Relaxed structures: Ta4AlSn

In Ta4AlSn, every Ta atom was replaced by V, Nb or Mo. Each began in the structure of Ta4AlSn, and the atoms and the lattice relaxed within its symmetry.

Ta4AlSn (I422), relaxed in MS1 (VASP):
{"group": "I422", "cell": {"a": 6.384, "c": 5.293}, "sites": [["Al", "2a", 0, 0, 0], ["Sn", "2b", 0, 0, 0.5], ["Ta", "8j", 0.1524, 0.3476, 0.75]]}

V4AlSn (I422), relaxed in PBEsol (our DFT code):
{"group": "I422", "cell": {"a": 5.967, "c": 5.166}, "sites": [["Al", "2a", 0, 0, 0], ["Sn", "2b", 0, 0, 0.5], ["V", "8j", 0.1296, 0.3704, 0.75]]}

V4AlSn (I422), relaxed in LDA (GPAW):
{"group": "I422", "cell": {"a": 5.905, "c": 5.129}, "sites": [["Al", "2a", 0, 0, 0], ["Sn", "2b", 0, 0, 0.5], ["V", "8j", 0.1284, 0.3716, 0.75]]}

V4AlSn (I422), relaxed in r2SCAN+SOC (our DFT code):
{"group": "I422", "cell": {"a": 6.018, "c": 5.18}, "sites": [["Al", "2a", 0, 0, 0], ["Sn", "2b", 0, 0, 0.5], ["V", "8j", 0.1298, 0.3702, 0.75]]}

V4AlSn (I422), relaxed in MS1 (VASP):
{"group": "I422", "cell": {"a": 6.004, "c": 5.192}, "sites": [["Al", "2a", 0, 0, 0], ["Sn", "2b", 0, 0, 0.5], ["V", "8j", 0.1362, 0.3638, 0.75]]}

V4AlSn (I422), relaxed in HSE06 (our DFT code):
{"group": "I422", "cell": {"a": 6.039, "c": 5.139}, "sites": [["Al", "2a", 0, 0, 0], ["Sn", "2b", 0, 0, 0.5], ["V", "8j", 0.1245, 0.3755, 0.75]]}

Nb4AlSn (I422), relaxed in PBEsol (our DFT code):
{"group": "I422", "cell": {"a": 6.343, "c": 5.413}, "sites": [["Al", "2a", 0, 0, 0], ["Nb", "8j", 0.1478, 0.3522, 0.75], ["Sn", "2b", 0, 0, 0.5]]}

Nb4AlSn (I422), relaxed in LDA (GPAW):
{"group": "I422", "cell": {"a": 6.284, "c": 5.375}, "sites": [["Al", "2a", 0, 0, 0], ["Nb", "8j", 0.1469, 0.3531, 0.75], ["Sn", "2b", 0, 0, 0.5]]}

Nb4AlSn (I422), relaxed in r2SCAN+SOC (our DFT code):
{"group": "I422", "cell": {"a": 6.399, "c": 5.439}, "sites": [["Al", "2a", 0, 0, 0], ["Nb", "8j", 0.1484, 0.3516, 0.75], ["Sn", "2b", 0, 0, 0.5]]}

Nb4AlSn (I422), relaxed in MS1 (VASP):
{"group": "I422", "cell": {"a": 6.37, "c": 5.435}, "sites": [["Al", "2a", 0, 0, 0], ["Nb", "8j", 0.1488, 0.3512, 0.75], ["Sn", "2b", 0, 0, 0.5]]}

Nb4AlSn (I422), relaxed in HSE06 (our DFT code):
{"group": "I422", "cell": {"a": 6.368, "c": 5.432}, "sites": [["Al", "2a", 0, 0, 0], ["Nb", "8j", 0.1484, 0.3516, 0.75], ["Sn", "2b", 0, 0, 0.5]]}

Mo4AlSn (I422), relaxed in PBEsol (our DFT code):
{"group": "I422", "cell": {"a": 6.218, "c": 5.151}, "sites": [["Al", "2a", 0, 0, 0], ["Mo", "8j", 0.1352, 0.3648, 0.75], ["Sn", "2b", 0, 0, 0.5]]}

Mo4AlSn (I422), relaxed in LDA (GPAW):
{"group": "I422", "cell": {"a": 6.168, "c": 5.112}, "sites": [["Al", "2a", 0, 0, 0], ["Mo", "8j", 0.1354, 0.3646, 0.75], ["Sn", "2b", 0, 0, 0.5]]}

Mo4AlSn (I422), relaxed in r2SCAN+SOC (our DFT code):
{"group": "I422", "cell": {"a": 6.251, "c": 5.194}, "sites": [["Al", "2a", 0, 0, 0], ["Mo", "8j", 0.1347, 0.3653, 0.75], ["Sn", "2b", 0, 0, 0.5]]}

Mo4AlSn (I422), relaxed in MS1 (VASP):
{"group": "I422", "cell": {"a": 6.235, "c": 5.17}, "sites": [["Al", "2a", 0, 0, 0], ["Mo", "8j", 0.1363, 0.3637, 0.75], ["Sn", "2b", 0, 0, 0.5]]}

Mo4AlSn (I422), relaxed in HSE06 (our DFT code):
{"group": "I422", "cell": {"a": 6.231, "c": 5.167}, "sites": [["Al", "2a", 0, 0, 0], ["Mo", "8j", 0.1332, 0.3668, 0.75], ["Sn", "2b", 0, 0, 0.5]]}

V4AlSn (I422), held on the lattice of Ta4AlSn, relaxed in r2SCAN (our DFT code):
{"group": "I422", "cell": {"a": 6.424, "c": 5.298}, "sites": [["Al", "2a", 0, 0, 0], ["Sn", "2b", 0, 0, 0.5], ["V", "8j", 0.1204, 0.3796, 0.75]]}

V4AlSn (I422), held on the lattice of Ta4AlSn, relaxed in PBEsol (our DFT code):
{"group": "I422", "cell": {"a": 6.387, "c": 5.277}, "sites": [["Al", "2a", 0, 0, 0], ["Sn", "2b", 0, 0, 0.5], ["V", "8j", 0.1206, 0.3794, 0.75]]}

V4AlSn (I422), held on the lattice of Ta4AlSn, relaxed in LDA (GPAW):
{"group": "I422", "cell": {"a": 6.332, "c": 5.244}, "sites": [["Al", "2a", 0, 0, 0], ["Sn", "2b", 0, 0, 0.5], ["V", "8j", 0.1196, 0.3804, 0.75]]}

V4AlSn (I422), held on the lattice of Ta4AlSn, relaxed in r2SCAN+SOC (our DFT code):
{"group": "I422", "cell": {"a": 6.431, "c": 5.286}, "sites": [["Al", "2a", 0, 0, 0], ["Sn", "2b", 0, 0, 0.5], ["V", "8j", 0.1201, 0.3799, 0.75]]}

V4AlSn (I422), held on the lattice of Ta4AlSn, relaxed in MS1 (VASP):
{"group": "I422", "cell": {"a": 6.384, "c": 5.293}, "sites": [["Al", "2a", 0, 0, 0], ["Sn", "2b", 0, 0, 0.5], ["V", "8j", 0.1288, 0.3712, 0.75]]}

V4AlSn (I422), held on the lattice of Ta4AlSn, relaxed in HSE06 (our DFT code):
{"group": "I422", "cell": {"a": 6.425, "c": 5.28}, "sites": [["Al", "2a", 0, 0, 0], ["Sn", "2b", 0, 0, 0.5], ["V", "8j", 0.1159, 0.3841, 0.75]]}
